Relaxed structures: Hf5AlSn2

In Hf5AlSn2, one Hf atom in 20 (15-fold site) was replaced by Sc, Ti or Ta. All runs used one cell of 32 atoms, in which the atoms and the lattice relaxed.

Hf5AlSn2 (C2/c), relaxed in HSE06:
{"group": "C2/c", "cell": {"a": 12.346, "b": 11.037, "c": 5.548, "beta": 116.61}, "sites": [["Al", "4e", 0, 0, 0.75], ["Hf", "4e", 0, 0.4997, 0.25], ["Hf", "8f", 0.0761, 0.2161, 0.0756], ["Hf", "8f", 0.2162, 0.0759, 0.7157], ["Sn", "8f", 0.1647, 0.3351, 0.6647]]}

Hf5AlSn2 (C2/c), relaxed in HISS:
{"group": "C2/c", "cell": {"a": 12.316, "b": 11.003, "c": 5.552, "beta": 116.69}, "sites": [["Al", "4e", 0, 0, 0.75], ["Hf", "4e", 0, 0.4996, 0.25], ["Hf", "8f", 0.0761, 0.2163, 0.0757], ["Hf", "8f", 0.2164, 0.076, 0.7158], ["Sn", "8f", 0.1646, 0.3352, 0.6646]]}

Sc substituting for Hf (15-fold site) in Hf5AlSn2 (C2/c), 1 in 20, relaxed in r2SCAN:
32
Lattice="-5.5145 5.5196 -2.7622 -5.5184 -5.524 -2.7631 -0.0042 0.0008 11.0592" pbc="T T T"
Al -11.022 -0.011 -4.144
Hf -6.358 -3.16 -2.789
Hf -8.629 -0.85 -2.753
Sn -7.342 1.825 -2.763
Hf -5.524 0.022 -1.385
Sc -4.672 -3.119 0.006
Sn -7.332 -1.82 0.005
Hf -2.361 -0.814 0
Hf -8.651 0.84 0.018
Sn -3.702 1.829 -0.002
Hf -6.355 3.136 -0.003
Hf -5.523 0.026 1.387
Al -5.514 5.513 1.389
Hf -6.365 -3.154 2.788
Sn -3.704 -1.814 2.778
Hf -8.644 -0.85 2.764
Hf -2.399 0.838 2.763
Sn -7.344 1.82 2.768
Hf -4.683 3.124 2.77
Al -5.513 5.507 4.148
Hf -5.53 0.005 4.151
Hf -4.693 -3.153 5.529
Sn -7.34 -1.825 5.531
Hf -2.393 -0.84 5.531
Hf -8.645 0.834 5.52
Sn -3.707 1.815 5.535
Hf -6.362 3.131 5.534
Hf -5.532 0.008 6.915
Al -5.506 5.507 6.912
Sn -3.707 -1.815 8.287
Hf -2.37 0.832 8.294
Hf -4.679 3.119 8.297

Sc substituting for Hf (15-fold site) in Hf5AlSn2 (C2/c), 1 in 20, relaxed in PBEsol:
32
Lattice="-5.4808 5.487 -2.7298 -5.484 -5.4905 -2.7305 -0.0044 0.0007 10.9296" pbc="T T T"
Al -10.953 -0.007 -4.093
Hf -6.317 -3.133 -2.755
Hf -8.571 -0.846 -2.721
Sn -7.302 1.815 -2.73
Hf -5.492 0.018 -1.368
Sc -4.643 -3.09 0.006
Sn -7.287 -1.815 0.004
Hf -2.351 -0.811 0.001
Hf -8.591 0.832 0.018
Sn -3.678 1.818 -0.001
Hf -6.316 3.113 -0.003
Hf -5.492 0.022 1.371
Al -5.48 5.483 1.371
Sn -3.68 -1.807 2.743
Hf -8.586 -0.844 2.732
Hf -2.391 0.829 2.73
Sn -7.301 1.812 2.735
Hf -4.654 3.102 2.737
Hf -6.323 -3.127 2.755
Hf -5.495 0.005 4.102
Al -5.48 5.475 4.099
Hf -4.666 -3.127 5.465
Sn -7.298 -1.813 5.467
Hf -2.384 -0.834 5.465
Hf -8.585 0.831 5.455
Sn -3.682 1.807 5.469
Hf -6.322 3.108 5.469
Hf -5.497 0.009 6.835
Al -5.472 5.475 6.832
Sn -3.682 -1.805 8.191
Hf -2.361 0.828 8.197
Hf -4.653 3.095 8.201

Sc substituting for Hf (15-fold site) in Hf5AlSn2 (C2/c), 1 in 20, relaxed in HSE06:
32
Lattice="-5.5138 5.5201 -2.7776 -5.5186 -5.5252 -2.7781 -0.0068 0.0004 11.1252" pbc="T T T"
Hf -6.356 -3.164 -2.803
Hf -8.62 -0.849 -2.766
Sn -7.344 1.829 -2.778
Hf -5.524 0.027 -1.393
Al -5.504 5.509 -1.388
Sc -4.675 -3.123 0.008
Sn -7.337 -1.816 0.008
Hf -2.371 -0.811 0.001
Hf -8.654 0.846 0.018
Sn -3.7 1.835 -0.003
Hf -6.353 3.128 -0.002
Hf -5.519 0.032 1.396
Al -5.515 5.51 1.399
Hf -6.364 -3.155 2.807
Sn -3.701 -1.81 2.799
Hf -8.638 -0.854 2.783
Hf -2.402 0.841 2.779
Sn -7.347 1.818 2.785
Hf -4.685 3.116 2.787
Hf -5.532 0.007 4.179
Al -5.514 5.503 4.174
Hf -4.696 -3.156 5.564
Sn -7.342 -1.825 5.565
Hf -2.402 -0.842 5.564
Hf -8.648 0.834 5.558
Sn -3.706 1.815 5.569
Hf -6.363 3.123 5.567
Hf -5.538 0.016 6.957
Al -5.507 5.504 6.954
Sn -3.708 -1.814 8.334
Hf -2.372 0.832 8.342
Hf -4.68 3.109 8.348

Ti substituting for Hf (15-fold site) in Hf5AlSn2 (C2/c), 1 in 20, relaxed in r2SCAN:
32
Lattice="-5.4934 5.5125 -2.7513 -5.4966 -5.5151 -2.7501 -0.0047 -0.0012 11.0125" pbc="T T T"
Sn -7.366 1.814 -2.753
Hf -6.318 -3.132 -2.73
Hf -8.61 -0.855 -2.745
Al -5.49 -5.495 -1.36
Hf -5.511 0.016 -1.377
Ti -4.68 -3.152 0.003
Sn -7.261 -1.847 0.006
Hf -2.389 -0.853 0.005
Hf -8.603 0.822 0.004
Sn -3.676 1.81 -0.001
Hf -6.323 3.136 0.003
Al -5.486 -5.492 1.364
Hf -5.488 -0.001 1.379
Hf -6.325 -3.133 2.733
Sn -3.685 -1.837 2.731
Hf -8.618 -0.841 2.755
Hf -2.388 0.825 2.752
Sn -7.297 1.818 2.758
Hf -4.644 3.148 2.754
Al -5.498 -5.506 4.129
Hf -5.489 -0.016 4.132
Hf -4.661 -3.133 5.513
Sn -7.318 -1.823 5.505
Hf -2.372 -0.835 5.501
Hf -8.619 0.842 5.512
Sn -3.688 1.817 5.511
Hf -6.332 3.142 5.504
Al -5.504 -5.51 6.892
Hf -5.513 0.006 6.888
Sn -3.696 -1.815 8.286
Hf -2.386 0.835 8.26
Hf -4.686 3.129 8.266

Ti substituting for Hf (15-fold site) in Hf5AlSn2 (C2/c), 1 in 20, relaxed in PBEsol:
32
Lattice="-5.4609 5.4803 -2.7189 -5.4647 -5.4835 -2.7176 -0.0051 -0.0013 10.8833" pbc="T T T"
Hf -6.282 -3.11 -2.698
Hf -8.554 -0.85 -2.712
Sn -7.328 1.807 -2.721
Hf -5.481 0.017 -1.361
Al -5.456 -5.46 -1.344
Ti -4.653 -3.127 0.003
Sn -7.219 -1.841 0.005
Hf -2.378 -0.844 0.005
Hf -8.543 0.815 0.007
Sn -3.654 1.802 -0.001
Hf -6.285 3.115 0.003
Al -5.452 -5.457 1.349
Hf -5.456 -0.002 1.363
Hf -6.29 -3.11 2.702
Sn -3.664 -1.833 2.694
Hf -8.564 -0.838 2.723
Hf -2.381 0.818 2.722
Sn -7.255 1.807 2.726
Hf -4.617 3.124 2.722
Al -5.466 -5.473 4.08
Hf -5.457 -0.02 4.084
Hf -4.633 -3.109 5.449
Sn -7.278 -1.816 5.442
Hf -2.363 -0.832 5.436
Hf -8.561 0.836 5.445
Sn -3.666 1.806 5.446
Hf -6.295 3.121 5.439
Al -5.472 -5.477 6.811
Hf -5.483 0.006 6.808
Sn -3.675 -1.808 8.194
Hf -2.378 0.829 8.161
Hf -4.66 3.106 8.169

Ti substituting for Hf (15-fold site) in Hf5AlSn2 (C2/c), 1 in 20, relaxed in HSE06:
32
Lattice="-5.4926 5.515 -2.7662 -5.4948 -5.5159 -2.7638 -0.0063 -0.0024 11.0728" pbc="T T T"
Hf -8.606 -0.857 -2.758
Sn -7.366 1.812 -2.766
Hf -6.313 -3.126 -2.741
Al -5.491 -5.496 -1.365
Hf -5.507 0.017 -1.384
Ti -4.679 -3.153 0.003
Sn -7.256 -1.847 0.008
Hf -2.403 -0.866 0.006
Hf -8.602 0.824 0.003
Sn -3.671 1.808 0
Hf -6.322 3.131 0.003
Al -5.486 -5.491 1.37
Hf -5.483 0.002 1.388
Hf -6.321 -3.128 2.747
Sn -3.681 -1.836 2.749
Hf -8.615 -0.84 2.771
Hf -2.39 0.829 2.766
Sn -7.297 1.82 2.773
Hf -4.642 3.15 2.769
Al -5.5 -5.508 4.153
Hf -5.486 -0.016 4.154
Hf -4.66 -3.133 5.546
Sn -7.319 -1.821 5.535
Hf -2.377 -0.835 5.529
Hf -8.621 0.846 5.548
Sn -3.685 1.819 5.542
Hf -6.332 3.137 5.534
Hf -5.51 0.007 6.926
Sn -3.692 -1.814 8.33
Hf -2.392 0.838 8.307
Hf -4.689 3.127 8.312
Al -0.012 0.003 9.696

Ta substituting for Hf (15-fold site) in Hf5AlSn2 (C2/c), 1 in 20, relaxed in r2SCAN:
32
Lattice="-5.4957 5.5126 -2.746 -5.4961 -5.5123 -2.7445 -0.0058 -0.0015 10.9927" pbc="T T T"
Hf -6.31 -3.121 -2.685
Hf -8.62 -0.843 -2.743
Sn -7.34 1.808 -2.746
Hf -5.499 0.004 -1.369
Ta -4.684 -3.181 -0.001
Sn -7.285 -1.822 0.008
Hf -2.42 -0.875 0.007
Hf -8.62 0.838 -0.018
Sn -3.671 1.804 -0.002
Hf -6.325 3.124 0.008
Al -5.492 -5.502 1.359
Hf -5.481 -0.002 1.38
Al -0.005 0.005 1.387
Hf -6.314 -3.127 2.692
Sn -3.679 -1.825 2.732
Hf -2.376 0.838 2.746
Hf -4.649 3.149 2.75
Hf -8.625 -0.833 2.754
Sn -7.298 1.818 2.754
Al -5.503 -5.496 4.121
Hf -5.485 -0.013 4.121
Hf -4.657 -3.129 5.507
Sn -7.317 -1.818 5.495
Hf -2.373 -0.832 5.488
Hf -8.636 0.847 5.528
Sn -3.684 1.819 5.502
Hf -6.328 3.144 5.49
Hf -5.506 0.002 6.872
Hf -2.397 0.84 8.246
Sn -3.689 -1.813 8.264
Hf -4.684 3.139 8.251
Al -0.02 0.011 9.63

Ta substituting for Hf (15-fold site) in Hf5AlSn2 (C2/c), 1 in 20, relaxed in PBEsol:
32
Lattice="-5.465 5.48 -2.7145 -5.4663 -5.4806 -2.7133 -0.0048 -0.0012 10.8652" pbc="T T T"
Hf -6.279 -3.099 -2.66
Hf -8.566 -0.841 -2.713
Sn -7.303 1.801 -2.715
Hf -5.47 0.003 -1.354
Al -5.47 -5.471 -1.343
Ta -4.658 -3.148 -0.002
Sn -7.245 -1.815 0.008
Hf -2.405 -0.866 0.007
Hf -8.565 0.831 -0.014
Sn -3.65 1.796 -0.002
Hf -6.29 3.104 0.008
Al -5.46 -5.466 1.344
Hf -5.451 -0.003 1.361
Hf -6.283 -3.105 2.665
Sn -3.659 -1.82 2.696
Hf -8.572 -0.83 2.722
Hf -2.369 0.831 2.716
Sn -7.258 1.807 2.722
Hf -4.622 3.126 2.717
Al -5.472 -5.463 4.073
Hf -5.456 -0.016 4.075
Hf -4.628 -3.106 5.441
Sn -7.276 -1.813 5.431
Hf -2.361 -0.828 5.426
Sn -3.664 1.808 5.438
Hf -6.294 3.121 5.426
Hf -8.58 0.839 5.458
Hf -5.476 -0.001 6.793
Hf -2.388 0.833 8.148
Sn -3.668 -1.807 8.172
Hf -4.656 3.118 8.155
Al -0.019 0.012 9.516

Ta substituting for Hf (15-fold site) in Hf5AlSn2 (C2/c), 1 in 20, relaxed in HSE06:
32
Lattice="-5.4974 5.5166 -2.7598 -5.4952 -5.5129 -2.7567 -0.0081 -0.003 11.0493" pbc="T T T"
Hf -8.617 -0.845 -2.754
Sn -7.342 1.808 -2.757
Hf -6.308 -3.116 -2.692
Hf -5.5 0.005 -1.374
Ta -4.683 -3.177 0
Sn -7.283 -1.822 0.011
Hf -2.43 -0.88 0.008
Hf -8.622 0.84 -0.018
Sn -3.671 1.803 -0.002
Hf -6.327 3.119 0.008
Al -5.493 -5.502 1.364
Hf -5.477 -0.002 1.391
Al -0.006 0.005 1.396
Hf -6.313 -3.124 2.702
Sn -3.677 -1.827 2.745
Hf -8.626 -0.831 2.77
Hf -2.384 0.838 2.757
Sn -7.298 1.82 2.77
Hf -4.648 3.152 2.764
Al -5.506 -5.498 4.144
Hf -5.481 -0.014 4.142
Hf -4.657 -3.13 5.537
Sn -7.32 -1.816 5.523
Hf -2.379 -0.833 5.513
Sn -3.684 1.82 5.531
Hf -6.331 3.143 5.519
Hf -8.637 0.854 5.565
Hf -5.508 0.005 6.907
Sn -3.69 -1.811 8.308
Hf -2.404 0.844 8.29
Hf -4.688 3.138 8.295
Al -0.023 0.01 9.682

Ta substituting for Hf (15-fold site) in Hf5AlSn2 (C2/c), 1 in 20, relaxed in HISS:
32
Lattice="-5.48 5.4997 -2.7621 -5.4771 -5.4945 -2.7573 -0.0089 -0.0047 11.0568" pbc="T T T"
Hf -8.589 -0.843 -2.756
Sn -7.317 1.801 -2.756
Hf -6.288 -3.103 -2.692
Hf -5.483 0.003 -1.373
Ta -4.666 -3.163 0.001
Sn -7.261 -1.814 0.012
Hf -2.427 -0.881 0.008
Hf -8.595 0.839 -0.02
Sn -3.661 1.794 -0.002
Hf -6.307 3.108 0.008
Al -5.476 -5.484 1.365
Hf -5.458 -0.004 1.392
Al -0.006 0.005 1.397
Hf -6.292 -3.112 2.705
Sn -3.665 -1.82 2.749
Hf -8.598 -0.829 2.773
Hf -2.379 0.836 2.759
Sn -7.274 1.814 2.771
Hf -4.633 3.141 2.765
Al -5.488 -5.482 4.147
Hf -5.462 -0.013 4.144
Hf -4.643 -3.12 5.542
Sn -7.296 -1.807 5.527
Hf -2.373 -0.831 5.515
Sn -3.672 1.813 5.535
Hf -6.311 3.13 5.523
Hf -8.609 0.853 5.573
Hf -5.49 0.005 6.912
Sn -3.678 -1.804 8.312
Hf -2.398 0.843 8.296
Hf -4.674 3.126 8.301
Al -0.024 0.008 9.69
